Relaxed structures from a DFT study of the reaction O-H* + AlCl3 → O-AlCl2* + HCl (first ligand exchange) on Si(100)-(2×1), with one OH and one H on each dimer, and every OH on the same side of the row

They can include metastable forms, forms that only their symmetry keeps from distorting, and reference structures, such as a clean host or a free molecule. Many lattices were held, and may come from another functional. Learned potentials proposed many of the starting structures, and made any amorphous part.

A slab (1 Al, 3 Cl, 24 H, 4 O and 56 Si atoms), relaxed in r2SCAN+rVV10 with the first 32 atoms held:
88
Lattice="10.8715 0 0 0 10.8715 0 0 0 27.5" pbc="T T F"
H 0.806 0.806 6.005
H 6.239 0.804 6
H 1.912 1.912 6.005
H 7.35 1.914 6
H 3.524 3.524 6.005
H 8.957 3.522 6
H 4.63 4.63 6.005
H 10.068 4.632 6
H 0.804 6.239 6
H 6.242 6.242 6.005
H 7.348 7.348 6.005
H 1.914 7.35 6
H 3.522 8.957 6
H 8.959 8.959 6.005
H 4.632 10.068 6
H 10.066 10.066 6.005
Si 0 0 6.928
Si 5.436 0 6.928
Si 2.718 2.718 6.928
Si 8.154 2.718 6.928
Si 0 5.436 6.928
Si 5.436 5.436 6.928
Si 2.718 8.154 6.928
Si 8.154 8.154 6.928
Si 4.077 1.359 8.287
Si 9.513 1.359 8.287
Si 1.359 4.077 8.287
Si 6.795 4.077 8.287
Si 4.077 6.795 8.287
Si 9.513 6.795 8.287
Si 1.359 9.513 8.287
Si 6.795 9.513 8.287
Si 8.133 0.027 9.642
Si 5.464 2.709 9.644
Si 10.844 2.738 9.644
Si 8.171 5.4 9.637
Si 2.699 5.46 9.644
Si 0.034 8.138 9.64
Si 5.409 8.175 9.64
Si 2.725 10.848 9.642
Si 1.341 1.352 10.927
Si 4.091 4.095 10.927
Si 6.778 6.77 10.905
Si 9.537 9.534 10.912
Si 6.807 1.377 11.076
Si 9.499 4.063 11.082
Si 1.367 6.801 11.079
Si 4.06 9.508 11.069
Si 2.748 2.692 12.2
Si 8.204 8.1 12.154
Si 10.851 0.023 12.296
Si 5.432 5.451 12.291
Si 5.422 0.017 12.426
Si 0.003 5.423 12.445
Si 8.152 2.717 12.523
Si 2.719 8.155 12.5
Si 6.881 9.411 13.539
Si 1.453 3.994 13.634
Si 4.013 1.422 13.718
Si 9.451 6.842 13.698
Si 1.288 9.587 13.744
Si 9.581 1.327 13.845
Si 6.711 4.143 13.769
Si 4.136 6.749 13.807
Si 8.627 10.272 14.83
Si 7.664 5.945 14.942
Si 6.019 7.709 14.894
Si 10.373 8.619 14.931
Si 2.232 0.499 14.95
Si 0.59 2.271 14.976
Si 4.899 3.22 14.954
Si 3.173 4.915 14.951
H 2.629 0.142 16.343
H 10.671 8.257 16.344
H 5.206 2.838 16.359
H 8.039 5.655 16.356
O 5.911 8.519 16.379
O 7.874 10.44 16.404
O 0.459 2.978 16.47
O 2.642 5.31 16.468
H 7.13 9.79 16.543
H 1.96 4.716 16.813
H 0.096 2.414 17.172
Cl 8.054 2.62 17.156
H 5.584 8.054 17.158
Al 8.344 0.631 17.824
Cl 10.44 0.264 18.014
Cl 7.099 10.806 19.362

A slab (1 Al, 3 Cl, 24 H, 4 O and 56 Si atoms), relaxed in r2SCAN+rVV10 with the first 32 atoms held:
88
Lattice="10.8715 0 0 0 10.8715 0 0 0 27.5" pbc="T T F"
H 0.806 0.806 6.005
H 6.239 0.804 6
H 1.912 1.912 6.005
H 7.35 1.914 6
H 3.524 3.524 6.005
H 8.957 3.522 6
H 4.63 4.63 6.005
H 10.068 4.632 6
H 0.804 6.239 6
H 6.242 6.242 6.005
H 7.348 7.348 6.005
H 1.914 7.35 6
H 3.522 8.957 6
H 8.959 8.959 6.005
H 4.632 10.068 6
H 10.066 10.066 6.005
Si 0 0 6.928
Si 5.436 0 6.928
Si 2.718 2.718 6.928
Si 8.154 2.718 6.928
Si 0 5.436 6.928
Si 5.436 5.436 6.928
Si 2.718 8.154 6.928
Si 8.154 8.154 6.928
Si 4.077 1.359 8.287
Si 9.513 1.359 8.287
Si 1.359 4.077 8.287
Si 6.795 4.077 8.287
Si 4.077 6.795 8.287
Si 9.513 6.795 8.287
Si 1.359 9.513 8.287
Si 6.795 9.513 8.287
Si 8.13 0.026 9.641
Si 5.46 2.705 9.644
Si 10.851 2.736 9.645
Si 8.177 5.399 9.639
Si 2.697 5.458 9.642
Si 0.03 8.137 9.64
Si 5.41 8.179 9.638
Si 2.725 10.853 9.646
Si 1.343 1.355 10.941
Si 4.079 4.084 10.926
Si 6.787 6.782 10.898
Si 9.528 9.53 10.911
Si 6.801 1.37 11.076
Si 9.508 4.059 11.082
Si 1.366 6.798 11.076
Si 4.067 9.514 11.069
Si 2.746 2.693 12.233
Si 8.195 8.111 12.176
Si 10.846 0.012 12.287
Si 5.437 5.449 12.254
Si 5.422 0.015 12.446
Si 8.162 2.699 12.507
Si 0.012 5.418 12.451
Si 2.717 8.164 12.484
Si 6.898 9.442 13.586
Si 1.447 3.995 13.679
Si 6.718 4.141 13.721
Si 9.47 6.849 13.694
Si 1.289 9.589 13.734
Si 9.562 1.284 13.833
Si 4.015 1.418 13.752
Si 4.132 6.737 13.763
Si 6.029 7.664 14.817
Si 7.685 5.922 14.911
Si 10.386 8.623 14.93
Si 2.21 0.5 14.96
Si 0.542 2.252 14.972
Si 4.933 3.228 14.95
Si 3.205 4.921 14.955
Si 8.619 10.267 14.95
H 8.007 5.625 16.338
H 10.725 8.225 16.326
H 2.56 0.12 16.354
H 5.316 2.905 16.352
O 5.83 8.323 16.444
O 0.292 2.898 16.477
O 2.766 5.399 16.479
O 8.014 10.379 16.487
H 2.123 4.834 16.927
H 5.42 7.717 17.083
H 0.001 2.26 17.151
Al 6.681 9.728 17.401
H 9.298 10.793 17.463
Cl 5.148 0.263 17.695
Cl 10.439 0.226 18.078
Cl 7.319 8.656 19.092

A slab (1 Al, 3 Cl, 24 H, 4 O and 56 Si atoms), relaxed in r2SCAN+rVV10 with the first 32 atoms held:
88
Lattice="10.8715 0 0 0 10.8715 0 0 0 27.5" pbc="T T F"
H 0.806 0.806 6.005
H 6.239 0.804 6
H 1.912 1.912 6.005
H 7.35 1.914 6
H 3.524 3.524 6.005
H 8.957 3.522 6
H 4.63 4.63 6.005
H 10.068 4.632 6
H 0.804 6.239 6
H 6.242 6.242 6.005
H 7.348 7.348 6.005
H 1.914 7.35 6
H 3.522 8.957 6
H 8.959 8.959 6.005
H 4.632 10.068 6
H 10.066 10.066 6.005
Si 0 0 6.928
Si 5.436 0 6.928
Si 2.718 2.718 6.928
Si 8.154 2.718 6.928
Si 0 5.436 6.928
Si 5.436 5.436 6.928
Si 2.718 8.154 6.928
Si 8.154 8.154 6.928
Si 4.077 1.359 8.287
Si 9.513 1.359 8.287
Si 1.359 4.077 8.287
Si 6.795 4.077 8.287
Si 4.077 6.795 8.287
Si 9.513 6.795 8.287
Si 1.359 9.513 8.287
Si 6.795 9.513 8.287
Si 8.133 0.027 9.644
Si 5.472 2.701 9.637
Si 10.845 2.738 9.642
Si 8.163 5.408 9.644
Si 2.697 5.462 9.641
Si 0.024 8.147 9.642
Si 5.411 8.173 9.644
Si 2.733 10.838 9.64
Si 1.338 1.336 10.913
Si 4.103 4.094 10.904
Si 6.777 6.781 10.927
Si 9.52 9.531 10.928
Si 6.809 1.372 11.081
Si 9.496 4.065 11.076
Si 1.364 6.811 11.07
Si 4.07 9.505 11.079
Si 2.772 2.668 12.154
Si 8.181 8.124 12.2
Si 10.849 0.021 12.297
Si 5.42 5.441 12.29
Si 10.856 5.449 12.427
Si 5.449 10.868 12.444
Si 8.155 2.72 12.521
Si 2.716 8.153 12.5
Si 1.462 3.99 13.54
Si 6.878 9.417 13.634
Si 4.03 1.42 13.697
Si 9.449 6.859 13.719
Si 1.283 9.584 13.745
Si 9.545 1.293 13.845
Si 6.728 4.16 13.766
Si 4.123 6.735 13.807
Si 0.602 2.245 14.831
Si 2.254 0.499 14.929
Si 4.93 3.206 14.94
Si 3.165 4.852 14.894
Si 7.652 5.97 14.953
Si 5.956 7.697 14.952
Si 10.37 8.64 14.953
Si 8.597 10.286 14.976
H 2.621 0.2 16.342
H 10.731 8.239 16.343
H 5.227 2.83 16.352
O 0.438 2.996 16.406
O 2.36 4.96 16.38
H 8.034 5.656 16.357
H 1.087 3.741 16.543
O 5.56 8.226 16.469
O 7.882 10.429 16.465
H 6.152 8.91 16.814
Cl 8.277 2.832 17.244
H 2.829 5.281 17.159
H 8.441 10.8 17.166
Al 10.281 2.5 17.843
Cl 10.629 0.394 17.963
Cl 0.179 3.684 19.394

A slab (1 Al, 3 Cl, 24 H, 4 O and 56 Si atoms), relaxed in r2SCAN+rVV10 with the first 32 atoms held:
88
Lattice="10.8715 0 0 0 10.8715 0 0 0 27.5" pbc="T T F"
H 0.806 0.806 6.005
H 6.239 0.804 6
H 1.912 1.912 6.005
H 7.35 1.914 6
H 3.524 3.524 6.005
H 8.957 3.522 6
H 4.63 4.63 6.005
H 10.068 4.632 6
H 0.804 6.239 6
H 6.242 6.242 6.005
H 7.348 7.348 6.005
H 1.914 7.35 6
H 3.522 8.957 6
H 8.959 8.959 6.005
H 4.632 10.068 6
H 10.066 10.066 6.005
Si 0 0 6.928
Si 5.436 0 6.928
Si 2.718 2.718 6.928
Si 8.154 2.718 6.928
Si 0 5.436 6.928
Si 5.436 5.436 6.928
Si 2.718 8.154 6.928
Si 8.154 8.154 6.928
Si 4.077 1.359 8.287
Si 9.513 1.359 8.287
Si 1.359 4.077 8.287
Si 6.795 4.077 8.287
Si 4.077 6.795 8.287
Si 9.513 6.795 8.287
Si 1.359 9.513 8.287
Si 6.795 9.513 8.287
Si 8.132 0.023 9.641
Si 5.459 2.7 9.641
Si 10.846 2.743 9.641
Si 8.17 5.415 9.641
Si 2.695 5.46 9.643
Si 0.025 8.133 9.643
Si 5.41 8.177 9.643
Si 2.739 10.845 9.638
Si 1.36 1.358 10.908
Si 4.082 4.084 10.918
Si 6.782 6.788 10.92
Si 9.514 9.516 10.918
Si 6.798 1.361 11.074
Si 9.509 4.083 11.075
Si 1.363 6.799 11.082
Si 4.068 9.506 11.08
Si 0.011 0 12.238
Si 2.736 2.701 12.215
Si 8.167 8.132 12.221
Si 5.427 5.439 12.259
Si 5.433 -0.001 12.458
Si 8.151 2.726 12.473
Si 0.001 5.437 12.471
Si 2.721 8.145 12.498
Si 9.614 1.327 13.72
Si 4.012 1.423 13.716
Si 1.447 3.996 13.677
Si 6.723 4.149 13.731
Si 9.44 6.858 13.731
Si 6.842 9.407 13.679
Si 1.29 9.589 13.734
Si 4.146 6.721 13.772
Si 8.665 10.351 14.803
Si 2.23 0.499 14.946
Si 4.929 3.214 14.938
Si 0.553 2.24 14.96
Si 3.194 4.917 14.966
Si 7.659 5.929 14.956
Si 5.949 7.642 14.99
Si 10.376 8.647 14.952
H 2.621 0.134 16.338
H 5.315 2.815 16.328
H 8.042 5.544 16.345
H 7.34 0.589 16.392
H 10.721 8.299 16.355
O 8.098 10.856 16.403
O 0.248 2.841 16.474
O 2.698 5.341 16.482
O 5.479 8.091 16.502
H 2.024 4.775 16.878
H 0.04 2.182 17.156
H 6.173 8.162 17.177
Al 8.612 10.449 18.135
Cl 10.681 0.064 18.161
Cl 8.237 8.368 18.31
Cl 7.327 0.856 19.194

A slab (1 Al, 3 Cl, 24 H, 4 O and 56 Si atoms), relaxed in r2SCAN+rVV10 with the first 32 atoms held:
88
Lattice="10.8715 0 0 0 10.8715 0 0 0 27.5" pbc="T T F"
H 0.806 0.806 6.005
H 6.239 0.804 6
H 1.912 1.912 6.005
H 7.35 1.914 6
H 3.524 3.524 6.005
H 8.957 3.522 6
H 4.63 4.63 6.005
H 10.068 4.632 6
H 0.804 6.239 6
H 6.242 6.242 6.005
H 7.348 7.348 6.005
H 1.914 7.35 6
H 3.522 8.957 6
H 8.959 8.959 6.005
H 4.632 10.068 6
H 10.066 10.066 6.005
Si 0 0 6.928
Si 5.436 0 6.928
Si 2.718 2.718 6.928
Si 8.154 2.718 6.928
Si 0 5.436 6.928
Si 5.436 5.436 6.928
Si 2.718 8.154 6.928
Si 8.154 8.154 6.928
Si 4.077 1.359 8.287
Si 9.513 1.359 8.287
Si 1.359 4.077 8.287
Si 6.795 4.077 8.287
Si 4.077 6.795 8.287
Si 9.513 6.795 8.287
Si 1.359 9.513 8.287
Si 6.795 9.513 8.287
Si 8.132 0.024 9.639
Si 5.458 2.695 9.64
Si 10.848 2.741 9.645
Si 8.183 5.409 9.642
Si 2.692 5.457 9.638
Si 0.018 8.132 9.642
Si 5.416 8.174 9.639
Si 2.734 10.858 9.646
Si 1.352 1.368 10.934
Si 4.073 4.076 10.911
Si 6.803 6.791 10.911
Si 9.506 9.512 10.919
Si 6.808 1.369 11.074
Si 9.517 4.071 11.088
Si 1.345 6.782 11.071
Si 4.077 9.516 11.065
Si 5.457 5.413 12.215
Si 8.165 8.138 12.237
Si 10.865 10.866 12.247
Si 2.719 2.73 12.251
Si 2.716 8.14 12.439
Si 5.455 10.87 12.449
Si 8.163 2.718 12.497
Si 10.868 5.428 12.497
Si 4.047 1.435 13.692
Si 6.732 4.151 13.736
Si 4.15 6.713 13.657
Si 9.437 6.854 13.744
Si 6.872 9.445 13.699
Si 1.282 9.54 13.696
Si 9.564 1.266 13.764
Si 1.452 4.037 13.773
Si 2.278 0.441 14.862
Si 0.59 2.134 14.852
Si 4.941 3.218 14.934
Si 7.61 5.974 14.936
Si 5.898 7.664 14.893
Si 10.379 8.636 14.948
Si 3.274 4.96 14.963
Si 8.654 10.318 14.981
H 2.565 0.157 16.307
H 5.27 2.831 16.335
H 10.774 8.299 16.344
H 7.89 5.675 16.361
O 5.31 8.012 16.413
O 2.916 5.423 16.506
O 8.203 10.578 16.547
O 0.353 2.359 16.591
H 8.147 0.628 16.851
H 3.449 6.14 16.871
Cl 8.17 2.832 17.04
H 5.899 8.498 17.002
H 0.933 1.792 17.122
Cl 10.588 5.379 17.253
Al 10.134 3.378 17.691
Cl 10.684 2.601 19.563

A slab (1 Al, 3 Cl, 24 H, 4 O and 56 Si atoms), relaxed in r2SCAN+rVV10 with the first 32 atoms held:
88
Lattice="10.8715 0 0 0 10.8715 0 0 0 27.5" pbc="T T F"
H 0.806 0.806 6.006
H 6.239 0.804 6
H 1.912 1.912 6.006
H 7.35 1.914 6
H 3.524 3.524 6.006
H 8.957 3.522 6
H 4.63 4.63 6.006
H 10.068 4.632 6
H 0.804 6.239 6
H 6.242 6.242 6.006
H 7.348 7.348 6.006
H 1.914 7.35 6
H 3.522 8.957 6
H 8.959 8.959 6.006
H 4.632 10.068 6
H 10.066 10.066 6.006
Si 0 0 6.928
Si 5.436 0 6.928
Si 2.718 2.718 6.928
Si 8.154 2.718 6.928
Si 0 5.436 6.928
Si 5.436 5.436 6.928
Si 2.718 8.154 6.928
Si 8.154 8.154 6.928
Si 4.077 1.359 8.287
Si 9.513 1.359 8.287
Si 1.359 4.077 8.287
Si 6.795 4.077 8.287
Si 4.077 6.795 8.287
Si 9.513 6.795 8.287
Si 1.359 9.513 8.287
Si 6.795 9.513 8.287
Si 8.134 0.028 9.644
Si 5.472 2.701 9.638
Si 10.845 2.739 9.642
Si 8.163 5.408 9.644
Si 2.697 5.463 9.641
Si 0.024 8.147 9.642
Si 5.412 8.173 9.644
Si 2.733 10.838 9.64
Si 1.338 1.336 10.913
Si 4.102 4.093 10.906
Si 6.777 6.781 10.927
Si 9.521 9.531 10.927
Si 6.81 1.373 11.082
Si 9.495 4.064 11.076
Si 1.365 6.811 11.07
Si 4.071 9.504 11.078
Si 2.772 2.667 12.156
Si 8.181 8.123 12.199
Si 10.849 0.022 12.297
Si 5.42 5.441 12.291
Si 10.856 5.448 12.427
Si 5.449 10.868 12.443
Si 8.155 2.72 12.523
Si 2.717 8.153 12.501
Si 1.46 3.99 13.542
Si 6.878 9.416 13.633
Si 4.031 1.419 13.698
Si 9.45 6.858 13.718
Si 1.284 9.584 13.744
Si 9.545 1.291 13.847
Si 6.728 4.161 13.768
Si 4.123 6.735 13.808
Si 0.601 2.243 14.832
Si 2.254 0.498 14.931
Si 4.929 3.205 14.941
Si 3.165 4.851 14.894
Si 10.373 8.639 14.95
Si 7.652 5.972 14.954
Si 5.956 7.698 14.952
Si 8.598 10.28 14.975
H 2.618 0.198 16.343
H 10.733 8.239 16.341
H 5.223 2.829 16.354
O 0.43 2.993 16.409
O 2.361 4.961 16.381
H 8.036 5.66 16.358
H 1.077 3.738 16.548
O 5.561 8.231 16.468
O 7.887 10.412 16.466
H 6.156 8.915 16.811
Cl 8.247 2.81 17.159
H 2.831 5.289 17.156
H 8.448 10.776 17.169
Al 10.237 2.514 17.825
Cl 10.601 0.415 18.002
Cl 0.064 3.737 19.378

A slab (1 Al, 2 Cl, 23 H, 4 O and 56 Si atoms), relaxed in r2SCAN+rVV10 with the first 32 atoms held:
86
Lattice="10.8715 0 0 0 10.8715 0 0 0 27.5" pbc="T T F"
H 0.806 0.806 6.005
H 6.239 0.804 6
H 1.912 1.912 6.005
H 7.35 1.914 6
H 3.524 3.524 6.005
H 8.957 3.522 6
H 4.63 4.63 6.005
H 10.068 4.632 6
H 0.804 6.239 6
H 6.242 6.242 6.005
H 7.348 7.348 6.005
H 1.914 7.35 6
H 3.522 8.957 6
H 8.959 8.959 6.005
H 4.632 10.068 6
H 10.066 10.066 6.005
Si 0 0 6.928
Si 5.436 0 6.928
Si 2.718 2.718 6.928
Si 8.154 2.718 6.928
Si 0 5.436 6.928
Si 5.436 5.436 6.928
Si 2.718 8.154 6.928
Si 8.154 8.154 6.928
Si 4.077 1.359 8.287
Si 9.513 1.359 8.287
Si 1.359 4.077 8.287
Si 6.795 4.077 8.287
Si 4.077 6.795 8.287
Si 9.513 6.795 8.287
Si 1.359 9.513 8.287
Si 6.795 9.513 8.287
Si 8.128 0.021 9.639
Si 5.443 2.697 9.644
Si 10.85 2.744 9.642
Si 8.178 5.426 9.643
Si 2.696 5.455 9.645
Si 0.022 8.115 9.638
Si 5.414 8.179 9.644
Si 2.751 10.854 9.637
Si 1.381 1.374 10.906
Si 4.059 4.069 10.935
Si 6.797 6.805 10.927
Si 9.503 9.492 10.901
Si 6.782 1.355 11.068
Si 9.52 4.095 11.074
Si 1.357 6.784 11.085
Si 4.08 9.516 11.08
Si 5.458 5.411 12.223
Si 0.052 10.819 12.16
Si 2.692 2.73 12.284
Si 8.149 8.165 12.269
Si 8.146 2.726 12.431
Si 5.429 0.008 12.491
Si 0.01 5.43 12.507
Si 2.725 8.146 12.465
Si 9.636 1.286 13.547
Si 3.997 1.435 13.74
Si 6.735 4.131 13.728
Si 4.158 6.702 13.678
Si 9.445 6.874 13.738
Si 1.309 9.582 13.715
Si 1.4 3.998 13.822
Si 6.838 9.45 13.783
Si 8.732 10.415 14.81
Si 2.211 0.498 14.949
Si 4.935 3.225 14.95
Si 7.666 5.92 14.944
Si 10.39 8.668 14.944
Si 0.431 2.146 14.969
Si 3.232 4.958 14.973
Si 5.92 7.593 14.956
H 2.578 0.096 16.337
H 5.322 2.846 16.342
H 8.02 5.559 16.349
O 8.466 0.262 16.402
O 10.607 2.301 16.427
H 10.716 8.35 16.362
O 2.817 5.461 16.492
O 5.314 7.862 16.488
H 7.547 0.462 16.635
H 3.393 6.13 16.882
H 5.943 8.03 17.197
Al 9.608 1.369 17.471
Cl 8.056 2.464 18.402
Cl 10.684 10.836 18.606

A slab (1 Al, 2 Cl, 23 H, 4 O and 56 Si atoms), relaxed in r2SCAN+rVV10 with the first 32 atoms held:
86
Lattice="10.8715 0 0 0 10.8715 0 0 0 27.5" pbc="T T F"
H 0.806 0.806 6.006
H 6.239 0.804 6
H 1.912 1.912 6.006
H 7.35 1.914 6
H 3.524 3.524 6.006
H 8.957 3.522 6
H 4.63 4.63 6.006
H 10.068 4.632 6
H 0.804 6.239 6
H 6.242 6.242 6.006
H 7.348 7.348 6.006
H 1.914 7.35 6
H 3.522 8.957 6
H 8.959 8.959 6.006
H 4.632 10.068 6
H 10.066 10.066 6.006
Si 0 0 6.928
Si 5.436 0 6.928
Si 2.718 2.718 6.928
Si 8.154 2.718 6.928
Si 0 5.436 6.928
Si 5.436 5.436 6.928
Si 2.718 8.154 6.928
Si 8.154 8.154 6.928
Si 4.077 1.359 8.287
Si 9.513 1.359 8.287
Si 1.359 4.077 8.287
Si 6.795 4.077 8.287
Si 4.077 6.795 8.287
Si 9.513 6.795 8.287
Si 1.359 9.513 8.287
Si 6.795 9.513 8.287
Si 8.135 0.021 9.646
Si 5.473 2.694 9.638
Si 10.846 2.743 9.641
Si 8.165 5.414 9.645
Si 2.694 5.461 9.639
Si 0.018 8.147 9.646
Si 5.414 8.175 9.643
Si 2.737 10.841 9.64
Si 1.345 1.344 10.908
Si 4.093 4.083 10.898
Si 6.787 6.795 10.931
Si 9.515 9.527 10.942
Si 6.809 1.362 11.083
Si 9.5 4.073 11.075
Si 1.358 6.805 11.069
Si 4.076 9.505 11.078
Si 2.763 2.676 12.173
Si 8.176 8.129 12.242
Si 10.862 0.025 12.281
Si 5.422 5.434 12.257
Si 10.859 5.449 12.446
Si 8.168 2.711 12.503
Si 2.71 8.153 12.484
Si 5.451 10.859 12.459
Si 1.425 3.961 13.579
Si 4.015 1.401 13.7
Si 6.729 4.152 13.724
Si 6.871 9.423 13.696
Si 1.287 9.585 13.73
Si 9.593 1.316 13.818
Si 4.128 6.731 13.767
Si 9.452 6.852 13.756
Si 3.192 4.836 14.825
Si 2.234 0.493 14.934
Si 4.943 3.188 14.912
Si 0.588 2.262 14.97
Si 7.645 5.933 14.956
Si 5.944 7.655 14.96
Si 10.374 8.662 14.951
Si 8.632 10.343 14.956
H 2.627 0.138 16.329
H 5.246 2.863 16.337
H 7.975 5.55 16.357
H 10.747 8.333 16.354
O 0.457 2.899 16.46
O 2.535 5.029 16.45
O 5.453 8.079 16.487
O 8.021 10.618 16.482
H 6.016 8.705 16.957
H 8.602 0.162 17.127
H 3.149 5.423 17.091
Al 1.121 4.164 17.414
Cl 10.627 5.733 17.76
Cl 2.23 3.534 19.093

A slab (1 Al, 2 Cl, 23 H, 4 O and 56 Si atoms), relaxed in r2SCAN+rVV10 with the first 32 atoms held:
86
Lattice="10.8715 0 0 0 10.8715 0 0 0 27.5" pbc="T T F"
H 0.806 0.806 6.005
H 6.239 0.804 6
H 1.912 1.912 6.005
H 7.35 1.914 6
H 3.524 3.524 6.005
H 8.957 3.522 6
H 4.63 4.63 6.005
H 10.068 4.632 6
H 0.804 6.239 6
H 6.242 6.242 6.005
H 7.348 7.348 6.005
H 1.914 7.35 6
H 3.522 8.957 6
H 8.959 8.959 6.005
H 4.632 10.068 6
H 10.066 10.066 6.005
Si 0 0 6.928
Si 5.436 0 6.928
Si 2.718 2.718 6.928
Si 8.154 2.718 6.928
Si 0 5.436 6.928
Si 5.436 5.436 6.928
Si 2.718 8.154 6.928
Si 8.154 8.154 6.928
Si 4.077 1.359 8.287
Si 9.513 1.359 8.287
Si 1.359 4.077 8.287
Si 6.795 4.077 8.287
Si 4.077 6.795 8.287
Si 9.513 6.795 8.287
Si 1.359 9.513 8.287
Si 6.795 9.513 8.287
Si 8.129 0.026 9.64
Si 5.458 2.707 9.644
Si 10.851 2.737 9.645
Si 8.178 5.398 9.637
Si 2.697 5.459 9.643
Si 0.031 8.135 9.639
Si 5.411 8.178 9.638
Si 2.725 10.853 9.646
Si 1.345 1.356 10.941
Si 4.077 4.085 10.93
Si 6.789 6.778 10.896
Si 9.528 9.527 10.907
Si 6.798 1.372 11.074
Si 9.51 4.062 11.083
Si 1.365 6.797 11.078
Si 4.066 9.513 11.068
Si 2.742 2.697 12.239
Si 8.196 8.107 12.17
Si 10.848 0.008 12.28
Si 5.439 5.448 12.257
Si 5.422 0.012 12.444
Si 8.16 2.704 12.501
Si 0.013 5.421 12.46
Si 2.718 8.162 12.485
Si 6.911 9.445 13.574
Si 1.45 4.001 13.696
Si 6.721 4.143 13.725
Si 9.469 6.856 13.701
Si 1.286 9.585 13.733
Si 9.554 1.277 13.814
Si 4.018 1.419 13.751
Si 4.139 6.741 13.765
Si 6.033 7.681 14.821
Si 7.682 5.93 14.915
Si 10.376 8.639 14.935
Si 2.21 0.5 14.951
Si 0.524 2.24 14.953
Si 4.94 3.221 14.955
Si 3.22 4.925 14.961
Si 8.607 10.285 14.967
H 8.007 5.626 16.34
H 10.731 8.243 16.329
H 2.547 0.127 16.354
H 5.32 2.882 16.354
O 5.825 8.35 16.439
O 0.236 2.857 16.474
O 2.799 5.419 16.488
O 7.961 10.425 16.453
H 2.19 4.843 16.966
H 10.64 2.298 17.103
H 5.408 7.747 17.074
Al 6.715 9.738 17.417
Cl 5.159 0.228 17.828
Cl 7.381 8.587 19.054
